Relaxed surfaces of Er5NiS4 (I4/m)

Miller indices refer to the conventional cell with roughly a = 8.6 Å, c = 5.5 Å. A slab's termination, or an adsorbate's site, needn't be the most stable one. Unless it was free, the lattice is the bulk crystal's, which may come from another functional.

A (001) slab (15 Er, 3 Ni and 12 S atoms), relaxed in RPBE:
30
Lattice="8.7594 0 0 0 8.7594 0 0 0 20.8628" pbc="T T F"
S 6.087 0.839 7.507
S 0.839 2.673 7.507
S 7.92 6.087 7.507
S 2.673 7.92 7.507
Ni 4.38 4.38 7.682
Er 3.505 1.809 7.771
Er 6.951 3.505 7.771
Er 1.809 5.254 7.771
Er 5.254 6.951 7.771
Er 0 0 7.869
Ni 0 0 10.431
Er 6.256 0.836 10.431
S 3.577 1.697 10.431
Er 0.836 2.504 10.431
S 7.062 3.577 10.431
Er 4.38 4.38 10.431
S 1.697 5.182 10.431
Er 7.923 6.256 10.431
S 5.182 7.062 10.431
Er 2.504 7.923 10.431
Er 0 0 12.994
Er 3.505 1.809 13.091
Er 6.951 3.505 13.091
Er 1.809 5.254 13.091
Er 5.254 6.951 13.091
Ni 4.38 4.38 13.181
S 6.087 0.839 13.355
S 0.839 2.673 13.355
S 7.92 6.087 13.355
S 2.673 7.92 13.355

A (001) slab with N added as an adsorbate (15 Er, 1 N, 3 Ni and 12 S atoms), relaxed in RPBE with the first 20 atoms held:
31
Lattice="8.7594 0 0 0 8.7594 0 0 0 20.8628" pbc="T T F"
S 6.087 0.839 6.257
S 0.839 2.673 6.257
S 7.92 6.087 6.257
S 2.673 7.92 6.257
Ni 4.38 4.38 6.432
Er 3.505 1.809 6.521
Er 6.951 3.505 6.521
Er 1.809 5.254 6.521
Er 5.254 6.951 6.521
Er 0 0 6.619
Ni 0 0 9.181
Er 6.256 0.836 9.181
S 3.577 1.697 9.181
Er 0.836 2.504 9.181
S 7.062 3.577 9.181
Er 4.38 4.38 9.181
S 1.697 5.182 9.181
Er 7.923 6.256 9.181
S 5.182 7.062 9.181
Er 2.504 7.923 9.181
Er 0.066 8.714 11.736
Er 1.777 5.269 11.799
Er 5.207 6.903 11.814
Ni 4.29 4.516 11.947
S 6.204 0.658 11.966
Er 3.658 1.766 11.973
Er 6.947 3.39 11.968
S 0.933 2.636 12.144
S 7.858 6.063 12.094
S 2.664 7.903 12.181
N 4.999 3.233 12.907
